Relaxed structures from a DFT study of Ge on Se's site in free-standing monolayer 2H-MoSe2

They can include metastable forms and reference structures, such as a clean host or a free molecule. Learned potentials proposed many of the starting structures, and made any amorphous part.

A slab (GeMo36Se71, charge +2), relaxed in r2SCAN+rVV10:
108
Lattice="19.822 0 0 -9.911 17.1663 0 0 0 19" pbc="T T F"
Se 0.004 1.91 7.46
Se 3.302 1.939 7.559
Se 6.609 1.918 7.625
Se 9.912 1.915 7.638
Se 13.215 1.922 7.634
Se 16.512 1.925 7.579
Se -1.663 4.745 7.57
Se 1.679 4.75 7.559
Se 4.965 4.773 7.622
Se 8.263 4.773 7.637
Se 11.561 4.773 7.64
Se 14.859 4.77 7.631
Se -3.309 7.621 7.627
Se 0.004 7.621 7.616
Se 3.314 7.624 7.625
Se 6.614 7.63 7.638
Se 9.912 7.629 7.643
Se 13.212 7.63 7.64
Se -4.96 10.487 7.639
Se -1.654 10.486 7.629
Se 1.657 10.487 7.629
Se 4.963 10.486 7.639
Se 8.263 10.485 7.64
Se 11.562 10.487 7.64
Se 3.311 13.35 7.632
Se 6.62 13.343 7.634
Se 9.91 13.343 7.631
Se -6.616 13.35 7.628
Se -3.308 13.351 7.629
Se 0.002 13.352 7.633
Se -8.284 16.213 7.571
Se -4.96 16.219 7.617
Se -1.651 16.218 7.629
Se 1.655 16.219 7.632
Se 4.959 16.214 7.63
Se 8.273 16.198 7.58
Mo 3.253 0.036 9.233
Mo 16.564 0.026 9.249
Mo -0.023 0.105 9.178
Mo -1.573 2.789 9.177
Mo 1.598 2.83 9.173
Mo 0.006 5.659 9.233
Mo 6.598 0.012 9.28
Mo 9.911 0.005 9.292
Mo 13.224 0.011 9.289
Mo 4.933 2.863 9.273
Mo 8.254 2.866 9.295
Mo 11.566 2.868 9.3
Mo 14.888 2.864 9.283
Mo -3.285 5.694 9.273
Mo 3.295 5.701 9.273
Mo 6.608 5.722 9.294
Mo 9.911 5.723 9.302
Mo 13.215 5.723 9.299
Mo -1.65 8.565 9.28
Mo 1.658 8.568 9.28
Mo 4.958 8.575 9.295
Mo 8.261 8.582 9.303
Mo 11.564 8.583 9.302
Mo 14.869 8.573 9.297
Mo -3.305 11.443 9.29
Mo 0.002 11.437 9.286
Mo 3.309 11.441 9.292
Mo 6.615 11.443 9.3
Mo 9.912 11.443 9.299
Mo 13.208 11.45 9.297
Mo -8.273 14.334 9.274
Mo -4.969 14.314 9.28
Mo -1.657 14.309 9.287
Mo 1.66 14.309 9.289
Mo 4.971 14.307 9.289
Mo 8.273 14.322 9.283
Se 3.211 1.917 10.885
Se 6.584 1.91 10.941
Se 13.229 1.913 10.948
Se 16.583 1.894 10.937
Se -1.597 4.679 10.888
Se 1.614 4.682 10.885
Se 4.945 4.762 10.939
Se 14.879 4.771 10.943
Se -3.288 7.604 10.942
Se 0.006 7.576 10.913
Se 3.295 7.607 10.941
Se -1.649 10.476 10.942
Se 1.651 10.477 10.943
Se -6.621 13.377 10.942
Se -3.314 13.36 10.942
Se 0 13.351 10.942
Se 3.311 13.354 10.947
Se 6.619 13.36 10.948
Se 9.921 13.36 10.943
Se -4.998 16.243 10.913
Se -1.663 16.218 10.943
Se 1.658 16.217 10.947
Se 4.984 16.229 10.927
Se -8.309 16.304 10.889
Se 8.28 16.274 10.937
Se 9.907 1.909 10.953
Se 8.255 4.767 10.959
Se 11.564 4.77 10.962
Se 6.605 7.625 10.959
Se 9.912 7.629 10.963
Se 13.219 7.629 10.961
Se -4.954 10.49 10.952
Se 4.955 10.485 10.954
Se 8.262 10.489 10.962
Se 11.566 10.493 10.961
Ge -0.617 1.55 11.54

A slab (GeMo36Se71, charge +2), relaxed in r2SCAN+rVV10:
108
Lattice="19.822 0 0 -9.911 17.1663 0 0 0 19" pbc="T T F"
Se 0 1.908 7.439
Se 3.3 1.937 7.547
Se 16.521 1.937 7.543
Se -1.672 4.741 7.548
Se -8.254 16.193 7.535
Se 8.258 16.195 7.534
Se 6.608 1.921 7.608
Se 9.911 1.916 7.615
Se 13.214 1.921 7.606
Se 1.671 4.737 7.552
Se 4.963 4.772 7.606
Se 8.262 4.773 7.618
Se 11.559 4.773 7.617
Se 14.859 4.773 7.604
Se -3.31 7.621 7.604
Se 0.001 7.618 7.593
Se 3.31 7.62 7.605
Se 6.611 7.628 7.619
Se 9.911 7.629 7.622
Se 13.21 7.629 7.617
Se -4.96 10.485 7.616
Se -1.654 10.485 7.607
Se 1.656 10.485 7.607
Se 4.962 10.485 7.617
Se 8.261 10.485 7.619
Se 11.561 10.485 7.619
Se -6.618 13.343 7.609
Se -3.309 13.35 7.607
Se 3.31 13.35 7.608
Se 6.62 13.345 7.61
Se 9.911 13.341 7.605
Se 0.001 13.351 7.609
Se -4.95 16.219 7.596
Se -1.65 16.218 7.605
Se 1.651 16.217 7.605
Se 4.953 16.219 7.596
Mo 0.002 0.075 9.11
Mo 3.267 0.037 9.213
Mo 16.559 0.038 9.213
Mo -1.59 2.806 9.162
Mo 1.585 2.8 9.167
Mo 0 5.659 9.21
Mo 6.604 0.011 9.26
Mo 9.912 0.004 9.268
Mo 13.22 0.012 9.259
Mo 4.932 2.863 9.259
Mo 8.255 2.866 9.275
Mo 11.568 2.866 9.274
Mo 14.89 2.863 9.256
Mo -3.291 5.699 9.252
Mo 3.291 5.697 9.254
Mo 6.607 5.721 9.276
Mo 9.911 5.723 9.281
Mo 13.215 5.721 9.274
Mo -1.653 8.565 9.257
Mo 1.653 8.565 9.258
Mo 4.955 8.573 9.275
Mo 8.26 8.582 9.282
Mo 11.562 8.582 9.281
Mo 14.868 8.574 9.274
Mo -3.307 11.441 9.268
Mo 0.001 11.437 9.264
Mo 3.308 11.442 9.269
Mo 6.614 11.445 9.277
Mo 9.911 11.443 9.279
Mo 13.209 11.444 9.276
Mo -4.97 14.313 9.259
Mo -1.657 14.309 9.264
Mo 1.658 14.309 9.264
Mo 4.971 14.314 9.259
Mo 8.281 14.328 9.254
Mo 11.544 14.324 9.253
Se 3.218 1.911 10.881
Se 6.59 1.91 10.922
Se 9.912 1.908 10.93
Se 13.234 1.911 10.92
Se 16.606 1.914 10.877
Se -1.609 4.678 10.862
Se 1.607 4.677 10.864
Se 4.944 4.765 10.921
Se 8.257 4.767 10.939
Se 11.566 4.767 10.938
Se 14.879 4.765 10.919
Se -3.291 7.606 10.92
Se 0 7.574 10.893
Se 3.291 7.606 10.921
Se 6.603 7.626 10.938
Se 9.911 7.628 10.942
Se 13.219 7.626 10.937
Se -4.953 10.487 10.931
Se -1.649 10.476 10.919
Se 1.65 10.477 10.92
Se 4.954 10.487 10.931
Se 8.259 10.49 10.941
Se 11.564 10.49 10.94
Se -6.62 13.368 10.918
Se -3.313 13.358 10.92
Se 0.001 13.351 10.919
Se 3.314 13.359 10.92
Se 6.623 13.37 10.919
Se 9.911 13.358 10.923
Se -4.982 16.24 10.894
Se -1.657 16.216 10.922
Se 1.659 16.217 10.922
Se 4.985 16.242 10.893
Se -8.272 16.295 10.885
Se 8.279 16.302 10.886
Ge 0.033 1.159 11.561

A slab (GeMo36Se71, charge +2), relaxed in r2SCAN+rVV10:
108
Lattice="19.822 0 0 -9.911 17.1663 0 0 0 19" pbc="T T F"
Se 3.355 1.905 7.817
Se 6.631 1.905 7.841
Se 9.909 1.901 7.841
Se 13.196 1.909 7.845
Se 16.475 1.898 7.825
Se -1.671 4.825 7.809
Se 1.677 4.818 7.812
Se 8.263 4.77 7.844
Se 11.558 4.765 7.843
Se 14.851 4.774 7.848
Se -3.311 7.645 7.842
Se 6.613 7.631 7.843
Se 9.906 7.624 7.839
Se 13.207 7.635 7.842
Se 3.313 7.652 7.84
Se -4.956 10.489 7.84
Se -1.652 10.498 7.842
Se 1.655 10.495 7.844
Se 4.951 10.49 7.841
Se 8.255 10.486 7.842
Se 11.565 10.481 7.842
Se -6.598 13.337 7.842
Se -3.297 13.349 7.843
Se -0.001 13.35 7.844
Se 6.6 13.335 7.844
Se 9.909 13.334 7.847
Se 3.3 13.354 7.845
Se -8.22 16.17 7.813
Se -1.649 16.213 7.845
Se 1.653 16.209 7.846
Se 8.226 16.179 7.824
Se 4.964 4.772 7.853
Se 0 7.631 7.855
Se -4.953 16.21 7.854
Se 4.946 16.206 7.851
Se -0.002 1.904 8.016
Mo 3.295 0.003 9.508
Mo 6.615 0.003 9.506
Mo 9.916 -0.002 9.506
Mo 13.209 0.005 9.508
Mo 4.985 2.846 9.503
Mo 8.272 2.861 9.506
Mo 11.547 2.857 9.507
Mo 14.847 2.853 9.505
Mo 1.808 2.959 9.489
Mo 18.016 2.978 9.495
Mo -3.315 5.74 9.501
Mo -0.001 5.706 9.505
Mo 6.615 5.727 9.503
Mo 9.914 5.723 9.504
Mo 13.204 5.73 9.504
Mo 3.308 5.754 9.501
Mo -4.96 8.588 9.504
Mo -1.658 8.597 9.504
Mo 1.659 8.591 9.505
Mo 4.962 8.591 9.505
Mo 8.264 8.584 9.503
Mo 11.551 8.576 9.503
Mo -6.603 11.437 9.504
Mo -3.308 11.442 9.504
Mo 0.002 11.445 9.505
Mo 3.306 11.449 9.505
Mo 6.598 11.433 9.506
Mo 9.913 11.429 9.503
Mo -8.249 14.286 9.501
Mo -4.948 14.292 9.505
Mo -1.648 14.307 9.505
Mo 1.646 14.302 9.506
Mo 4.957 14.296 9.507
Mo 8.244 14.291 9.504
Mo 9.928 16.969 9.498
Mo 6.596 17.159 9.512
Ge -0.009 1.896 10.757
Se 3.344 1.911 11.179
Se 6.63 1.905 11.17
Se 9.909 1.902 11.172
Se 13.196 1.91 11.17
Se 16.481 1.907 11.18
Se -1.67 4.815 11.191
Se 1.676 4.806 11.181
Se 4.966 4.774 11.154
Se 8.263 4.771 11.165
Se 11.558 4.768 11.166
Se 14.849 4.777 11.159
Se -3.31 7.644 11.164
Se -0.001 7.632 11.155
Se 6.614 7.631 11.164
Se 9.906 7.625 11.168
Se 13.207 7.636 11.164
Se 3.313 7.65 11.169
Se -4.956 10.489 11.168
Se -1.652 10.498 11.167
Se 1.654 10.494 11.166
Se 4.951 10.49 11.17
Se 8.256 10.485 11.165
Se 11.565 10.48 11.164
Se -6.599 13.338 11.165
Se -3.297 13.348 11.166
Se -0.003 13.348 11.168
Se 6.602 13.334 11.169
Se 9.91 13.33 11.159
Se 3.3 13.352 11.168
Se -8.228 16.172 11.191
Se -4.952 16.208 11.158
Se -1.649 16.212 11.166
Se 1.651 16.209 11.168
Se 4.943 16.204 11.167
Se 8.236 16.178 11.184

A slab (GeMo36Se71, charge +2, net moment 2 μB), relaxed in r2SCAN+rVV10:
108
Lattice="19.822 0 0 -9.911 17.1663 0 0 0 19" pbc="T T F"
Se 3.357 1.898 7.816
Se 6.628 1.907 7.842
Se 9.911 1.904 7.84
Se 13.194 1.907 7.842
Se 16.465 1.898 7.814
Se -1.671 4.818 7.816
Se 1.67 4.818 7.816
Se 4.968 4.776 7.849
Se 8.266 4.769 7.843
Se 11.556 4.769 7.843
Se 14.853 4.775 7.85
Se -3.314 7.647 7.842
Se 3.314 7.647 7.843
Se 6.612 7.634 7.843
Se 9.911 7.629 7.838
Se 13.21 7.634 7.844
Se -4.953 10.492 7.84
Se -1.652 10.494 7.845
Se 1.651 10.494 7.845
Se 4.953 10.492 7.84
Se 8.257 10.484 7.843
Se 11.565 10.484 7.843
Se -6.597 13.334 7.842
Se -3.3 13.349 7.845
Se 3.299 13.349 7.845
Se 6.596 13.333 7.842
Se 9.911 13.336 7.85
Se 0 13.351 7.843
Se -8.225 16.171 7.816
Se -1.649 16.21 7.845
Se 1.648 16.21 7.845
Se 8.224 16.171 7.815
Se 0 7.636 7.853
Se -4.95 16.209 7.853
Se 4.95 16.209 7.854
Se 0 1.907 8.017
Mo 3.3 0.002 9.508
Mo 6.617 0.002 9.506
Mo 9.911 0.001 9.506
Mo 13.204 0.003 9.506
Mo 16.522 0.002 9.508
Mo 4.979 2.854 9.502
Mo 8.271 2.86 9.506
Mo 11.55 2.86 9.506
Mo 14.843 2.853 9.503
Mo 1.822 2.959 9.493
Mo 17.999 2.958 9.492
Mo -3.309 5.746 9.503
Mo 0 5.718 9.509
Mo 3.309 5.745 9.503
Mo 6.618 5.728 9.504
Mo 9.911 5.729 9.504
Mo 13.204 5.728 9.504
Mo -4.96 8.594 9.506
Mo -1.66 8.59 9.506
Mo 1.659 8.59 9.506
Mo 4.961 8.594 9.506
Mo 8.265 8.58 9.504
Mo 11.556 8.579 9.504
Mo -6.6 11.434 9.506
Mo -3.306 11.443 9.506
Mo 0 11.448 9.506
Mo 3.305 11.443 9.506
Mo 6.6 11.434 9.506
Mo 9.911 11.431 9.504
Mo -8.241 14.288 9.502
Mo -4.953 14.295 9.506
Mo -1.648 14.303 9.506
Mo 1.648 14.303 9.506
Mo 4.953 14.294 9.506
Mo 8.241 14.289 9.502
Mo 9.91 16.97 9.492
Ge 0 1.907 10.749
Se 3.347 1.905 11.185
Se 6.626 1.907 11.168
Se 9.911 1.904 11.171
Se 13.196 1.907 11.168
Se 16.474 1.905 11.186
Se -1.672 4.806 11.184
Se 1.672 4.807 11.185
Se 4.971 4.777 11.158
Se 8.266 4.77 11.165
Se 11.556 4.77 11.165
Se 14.851 4.776 11.157
Se -3.314 7.645 11.169
Se 0 7.637 11.16
Se 3.313 7.645 11.168
Se 6.613 7.634 11.165
Se 9.911 7.629 11.169
Se 13.209 7.634 11.165
Se -4.954 10.491 11.171
Se -1.652 10.495 11.167
Se 1.651 10.494 11.167
Se 4.953 10.491 11.171
Se 8.258 10.484 11.165
Se 11.564 10.483 11.165
Se -6.598 13.335 11.168
Se -3.3 13.349 11.167
Se 3.299 13.349 11.167
Se 6.598 13.335 11.168
Se 9.911 13.334 11.157
Se 0 13.351 11.169
Se -8.236 16.176 11.184
Se -4.948 16.208 11.16
Se -1.648 16.21 11.167
Se 1.648 16.209 11.167
Se 4.948 16.208 11.16
Se 8.235 16.176 11.185

A slab (GeMo36Se71), relaxed in r2SCAN+rVV10:
108
Lattice="19.822 0 0 -9.911 17.1663 0 0 0 19" pbc="T T F"
Se 3.356 1.898 7.822
Se 6.629 1.903 7.843
Se 9.911 1.904 7.849
Se 13.193 1.903 7.842
Se 16.467 1.898 7.821
Se -1.67 4.817 7.821
Se 1.67 4.817 7.822
Se 8.263 4.769 7.846
Se 11.559 4.769 7.846
Se -3.311 7.649 7.842
Se 3.311 7.649 7.842
Se 6.61 7.631 7.846
Se 9.911 7.629 7.848
Se 13.212 7.631 7.846
Se -4.953 10.491 7.849
Se -1.651 10.495 7.847
Se 1.651 10.495 7.847
Se 4.953 10.491 7.848
Se 8.258 10.486 7.846
Se 11.564 10.487 7.846
Se -6.593 13.334 7.843
Se -3.299 13.35 7.848
Se 3.299 13.349 7.847
Se 6.593 13.334 7.842
Se -8.225 16.172 7.822
Se -1.648 16.209 7.848
Se 1.648 16.209 7.847
Se 8.226 16.172 7.821
Se 4.963 4.772 7.855
Se 14.859 4.772 7.855
Se 0 7.634 7.858
Se 9.911 13.343 7.855
Se 0 13.351 7.85
Se -4.951 16.21 7.858
Se 4.951 16.209 7.857
Se 0.001 1.907 8.003
Mo 3.301 0.001 9.508
Mo 6.62 0.001 9.507
Mo 13.202 0.001 9.507
Mo 16.522 0.001 9.507
Mo 4.985 2.846 9.502
Mo 14.837 2.846 9.502
Mo 1.805 2.949 9.492
Mo 8.265 2.861 9.506
Mo 11.557 2.861 9.506
Mo 18.017 2.949 9.491
Mo 0 5.718 9.507
Mo 6.617 5.727 9.505
Mo 9.911 5.721 9.505
Mo 13.205 5.727 9.505
Mo -3.306 5.754 9.502
Mo 3.306 5.754 9.502
Mo -4.959 8.587 9.506
Mo -1.66 8.592 9.507
Mo 1.66 8.593 9.507
Mo 4.959 8.588 9.506
Mo 8.259 8.583 9.505
Mo 11.563 8.583 9.505
Mo -6.605 11.438 9.506
Mo -3.3 11.445 9.507
Mo 0 11.444 9.507
Mo 3.301 11.445 9.507
Mo 6.605 11.438 9.506
Mo 9.911 11.433 9.504
Mo -8.232 14.287 9.502
Mo -4.951 14.293 9.507
Mo -1.651 14.304 9.507
Mo 1.651 14.304 9.507
Mo 4.951 14.293 9.506
Mo 8.232 14.286 9.502
Mo 9.911 16.989 9.492
Mo 0 17.162 9.507
Ge 0 1.907 10.761
Se 3.345 1.906 11.179
Se 6.626 1.904 11.169
Se 9.911 1.905 11.164
Se 13.196 1.904 11.169
Se 16.477 1.905 11.178
Se -1.671 4.804 11.178
Se 1.671 4.805 11.179
Se 4.964 4.773 11.152
Se 8.263 4.77 11.164
Se 11.56 4.77 11.164
Se 14.858 4.773 11.151
Se -3.31 7.646 11.169
Se 0 7.635 11.156
Se 3.311 7.647 11.169
Se 6.611 7.631 11.164
Se 9.911 7.629 11.161
Se 13.212 7.631 11.164
Se -4.954 10.491 11.164
Se -1.651 10.494 11.167
Se 1.651 10.494 11.167
Se 4.954 10.491 11.164
Se 8.259 10.486 11.164
Se 11.563 10.486 11.164
Se -6.595 13.336 11.169
Se -3.3 13.35 11.167
Se 3.3 13.35 11.167
Se 6.596 13.336 11.169
Se 9.911 13.341 11.151
Se 0 13.351 11.164
Se -8.237 16.177 11.179
Se -4.95 16.209 11.157
Se -1.649 16.209 11.167
Se 1.649 16.209 11.167
Se 4.95 16.209 11.156
Se 8.237 16.177 11.178

A slab (GeMo36Se71, net moment 2 μB), relaxed in r2SCAN+rVV10:
108
Lattice="19.822 0 0 -9.911 17.1663 0 0 0 19" pbc="T T F"
Se 16.51 1.899 7.825
Se -1.65 4.783 7.821
Se 1.663 4.803 7.82
Se 8.237 16.186 7.82
Se 0.007 1.904 7.866
Se 3.308 1.906 7.857
Se 6.606 1.907 7.864
Se 9.91 1.907 7.861
Se 13.213 1.906 7.852
Se 4.96 4.769 7.86
Se 8.261 4.766 7.86
Se 11.566 4.766 7.857
Se 14.873 4.765 7.857
Se -3.304 7.633 7.852
Se 0.001 7.638 7.852
Se 3.31 7.64 7.852
Se 6.611 7.628 7.856
Se 9.915 7.626 7.858
Se 13.218 7.627 7.857
Se -4.956 10.491 7.86
Se -1.655 10.495 7.855
Se 1.651 10.496 7.851
Se 4.956 10.49 7.854
Se 8.261 10.486 7.855
Se 11.566 10.488 7.858
Se 3.298 13.35 7.851
Se 6.601 13.34 7.85
Se 9.913 13.345 7.856
Se -6.607 13.351 7.862
Se -3.309 13.356 7.862
Se -0.005 13.354 7.857
Se -8.253 16.208 7.856
Se -4.963 16.217 7.871
Se -1.658 16.215 7.862
Se 1.647 16.213 7.855
Se 4.95 16.207 7.852
Mo 3.295 0.004 9.527
Mo 6.604 0.003 9.524
Mo 9.909 -0.001 9.516
Mo 13.212 0 9.51
Mo 14.873 2.849 9.505
Mo 1.657 2.925 9.494
Mo 4.957 2.864 9.519
Mo 8.259 2.86 9.52
Mo 11.567 2.859 9.515
Mo 18.159 2.875 9.461
Mo -3.289 5.724 9.505
Mo 0.019 5.717 9.499
Mo 3.304 5.733 9.508
Mo 6.611 5.725 9.516
Mo 9.915 5.719 9.516
Mo 13.219 5.719 9.513
Mo -4.953 8.581 9.514
Mo -1.654 8.586 9.51
Mo 1.656 8.591 9.509
Mo 4.959 8.585 9.513
Mo 8.262 8.581 9.514
Mo 11.566 8.58 9.515
Mo -6.607 11.443 9.518
Mo -3.304 11.446 9.516
Mo -0.001 11.445 9.512
Mo 3.302 11.445 9.511
Mo 6.607 11.439 9.512
Mo 9.911 11.439 9.514
Mo -4.959 14.306 9.522
Mo -1.655 14.307 9.518
Mo 1.651 14.305 9.512
Mo 4.951 14.298 9.508
Mo 8.251 14.297 9.505
Mo 11.561 14.3 9.516
Mo 6.623 17.149 9.499
Mo 9.864 17.127 9.495
Se 16.551 1.896 11.15
Ge 0.062 1.866 11.151
Se 3.284 1.925 11.173
Se 6.605 1.91 11.18
Se 9.914 1.906 11.174
Se 13.223 1.904 11.169
Se -1.626 4.75 11.154
Se 1.651 4.793 11.179
Se 4.955 4.776 11.17
Se 8.262 4.769 11.174
Se 11.569 4.766 11.172
Se 14.879 4.761 11.161
Se -3.298 7.625 11.169
Se 0.002 7.628 11.159
Se 3.305 7.637 11.168
Se 6.609 7.631 11.172
Se 9.914 7.627 11.172
Se 13.219 7.625 11.171
Se -4.954 10.488 11.173
Se -1.651 10.491 11.17
Se 1.651 10.493 11.169
Se 4.955 10.491 11.169
Se 8.259 10.488 11.171
Se 11.563 10.487 11.173
Se 6.602 13.346 11.166
Se 9.904 13.346 11.168
Se -6.611 13.351 11.178
Se -3.304 13.352 11.176
Se 0.001 13.351 11.171
Se 3.302 13.351 11.169
Se -8.281 16.216 11.173
Se -4.961 16.215 11.18
Se -1.652 16.213 11.177
Se 1.653 16.211 11.17
Se 4.959 16.211 11.159
Se 8.24 16.197 11.178

A slab (GeMo36Se71), relaxed in r2SCAN+rVV10:
108
Lattice="19.822 0 0 -9.911 17.1663 0 0 0 19" pbc="T T F"
Se 0.017 1.92 7.631
Se 3.335 1.91 7.706
Se 13.201 1.909 7.747
Se 16.493 1.915 7.681
Se -1.64 4.73 7.743
Se 1.668 4.788 7.711
Se 4.977 4.781 7.741
Se 6.603 13.34 7.749
Se -8.285 16.244 7.742
Se 4.933 16.199 7.73
Se 8.255 16.189 7.684
Se 6.623 1.908 7.752
Se 9.913 1.908 7.763
Se 8.275 4.775 7.766
Se 11.571 4.775 7.774
Se 14.874 4.77 7.769
Se -3.301 7.612 7.786
Se -0.003 7.623 7.765
Se 3.311 7.639 7.755
Se 6.621 7.64 7.767
Se 9.925 7.638 7.784
Se 13.223 7.632 7.792
Se -4.961 10.488 7.799
Se -1.662 10.48 7.785
Se 1.644 10.486 7.767
Se 4.958 10.491 7.766
Se 8.27 10.496 7.776
Se 11.569 10.498 7.793
Se -3.316 13.345 7.784
Se -0.014 13.341 7.771
Se 3.291 13.34 7.754
Se -6.622 13.364 7.786
Se 9.917 13.359 7.771
Se -4.957 16.21 7.76
Se -1.656 16.205 7.764
Se 1.637 16.204 7.752
Mo 19.708 0.1 9.317
Mo 18.188 2.711 9.32
Mo 1.65 2.848 9.338
Mo 3.302 0.048 9.389
Mo 6.605 0.004 9.415
Mo 16.531 0.01 9.353
Mo 14.878 2.839 9.397
Mo 4.961 2.871 9.391
Mo 8.264 2.864 9.418
Mo 11.568 2.859 9.421
Mo -3.282 5.685 9.422
Mo 0.036 5.69 9.393
Mo 3.315 5.718 9.393
Mo 6.619 5.728 9.416
Mo 9.92 5.724 9.433
Mo 13.224 5.714 9.437
Mo -1.647 8.565 9.436
Mo 1.654 8.575 9.418
Mo 4.96 8.584 9.421
Mo 8.266 8.59 9.434
Mo 11.57 8.588 9.449
Mo -3.306 11.441 9.447
Mo -0.003 11.436 9.432
Mo 3.3 11.44 9.42
Mo 6.609 11.449 9.423
Mo 9.909 11.458 9.439
Mo -8.279 14.346 9.423
Mo -4.966 14.317 9.435
Mo -1.659 14.304 9.431
Mo 1.647 14.301 9.416
Mo 4.95 14.299 9.4
Mo 8.247 14.328 9.4
Mo -0.003 17.163 9.418
Mo 3.296 17.164 9.398
Mo -4.947 8.572 9.452
Mo -6.613 11.459 9.452
Se 3.28 1.933 11.045
Se 16.558 1.865 11.042
Se -1.587 4.632 11.016
Se 1.662 4.722 11.043
Se 4.97 16.221 11.032
Se -8.339 16.345 11.014
Se 8.245 16.276 11.039
Se 6.597 1.915 11.066
Se 9.912 1.905 11.076
Se 13.227 1.895 11.064
Se 14.888 4.737 11.075
Se 4.958 4.768 11.057
Se 8.261 4.767 11.081
Se 11.57 4.759 11.089
Se -3.282 7.588 11.094
Se 0.011 7.59 11.07
Se 3.305 7.613 11.069
Se 6.608 7.63 11.082
Se 9.912 7.63 11.096
Se 13.222 7.618 11.104
Se -4.956 10.49 11.106
Se -1.648 10.477 11.095
Se 1.654 10.479 11.081
Se 4.954 10.492 11.078
Se 8.255 10.502 11.091
Se 11.558 10.503 11.104
Se -6.631 13.393 11.093
Se -3.312 13.36 11.094
Se 0 13.351 11.082
Se 3.304 13.354 11.069
Se 6.604 13.37 11.066
Se 9.896 13.389 11.077
Se -4.979 16.24 11.067
Se -1.659 16.219 11.079
Se 1.655 16.211 11.068
Ge 0.12 1.976 11.369

A slab (GeMo36Se71, charge +1, net moment 1 μB), relaxed in r2SCAN+rVV10:
108
Lattice="19.822 0 0 -9.911 17.1663 0 0 0 19" pbc="T T F"
Se 3.356 1.902 7.814
Se 6.632 1.904 7.837
Se 9.912 1.903 7.844
Se 13.195 1.906 7.848
Se 16.47 1.9 7.83
Se -1.673 4.823 7.818
Se 1.672 4.82 7.815
Se 8.264 4.77 7.842
Se 11.559 4.767 7.847
Se -3.312 7.647 7.847
Se 6.611 7.633 7.843
Se 9.909 7.627 7.843
Se 13.21 7.633 7.847
Se 3.312 7.652 7.84
Se -4.954 10.489 7.846
Se -1.651 10.495 7.847
Se 1.652 10.495 7.848
Se 4.951 10.491 7.845
Se 8.256 10.486 7.844
Se 11.565 10.482 7.844
Se -6.596 13.333 7.841
Se -3.297 13.348 7.844
Se 0.001 13.35 7.849
Se 6.595 13.334 7.845
Se 9.909 13.336 7.849
Se 3.3 13.352 7.85
Se -8.223 16.168 7.811
Se -1.646 16.21 7.845
Se 1.652 16.209 7.85
Se 8.224 16.175 7.826
Se 4.964 4.774 7.85
Se 14.854 4.774 7.856
Se -0.001 7.634 7.86
Se -4.951 16.209 7.852
Se 4.947 16.208 7.857
Se -0.002 1.906 8.008
Mo 3.295 0.001 9.502
Mo 6.619 0.003 9.502
Mo 13.207 0.003 9.511
Mo 4.986 2.846 9.497
Mo 8.268 2.861 9.503
Mo 11.551 2.859 9.509
Mo 14.84 2.853 9.509
Mo 1.809 2.955 9.486
Mo 18.018 2.968 9.497
Mo -3.312 5.746 9.506
Mo -0.002 5.711 9.508
Mo 6.617 5.727 9.501
Mo 9.911 5.723 9.504
Mo 13.204 5.729 9.508
Mo 3.307 5.755 9.499
Mo -1.66 8.595 9.509
Mo 1.661 8.592 9.507
Mo 4.961 8.59 9.505
Mo 8.261 8.582 9.503
Mo 11.557 8.58 9.505
Mo 14.861 8.588 9.508
Mo -3.303 11.444 9.507
Mo 0.001 11.445 9.509
Mo 3.304 11.446 9.508
Mo 6.601 11.435 9.506
Mo 9.912 11.43 9.503
Mo 13.217 11.436 9.505
Mo -8.242 14.286 9.498
Mo -4.949 14.292 9.502
Mo -1.65 14.305 9.506
Mo 1.649 14.303 9.509
Mo 4.954 14.296 9.51
Mo 8.24 14.286 9.503
Mo 9.925 16.978 9.493
Mo 0.002 17.164 9.507
Mo 6.6 17.162 9.513
Ge -0.003 1.899 10.756
Se 4.966 4.773 11.149
Se 3.347 1.908 11.172
Se 6.628 1.905 11.165
Se 9.908 1.904 11.168
Se 13.194 1.908 11.174
Se 16.478 1.907 11.182
Se -1.67 4.812 11.189
Se 1.676 4.804 11.178
Se 8.261 4.77 11.162
Se 11.556 4.769 11.167
Se 14.851 4.777 11.161
Se -3.312 7.646 11.171
Se 0.001 7.633 11.157
Se 3.313 7.647 11.169
Se 6.612 7.63 11.163
Se 9.907 7.627 11.164
Se 13.207 7.634 11.167
Se -4.956 10.491 11.167
Se -1.652 10.497 11.17
Se 1.652 10.494 11.168
Se 4.953 10.489 11.169
Se 8.258 10.484 11.164
Se 11.564 10.483 11.164
Se -6.597 13.337 11.164
Se 6.6 13.334 11.17
Se 9.912 13.334 11.154
Se -3.299 13.35 11.166
Se -0.002 13.351 11.167
Se 3.3 13.35 11.169
Se -8.229 16.173 11.183
Se -4.951 16.21 11.151
Se -1.65 16.211 11.165
Se 1.648 16.209 11.169
Se 4.945 16.206 11.167
Se 8.24 16.176 11.18
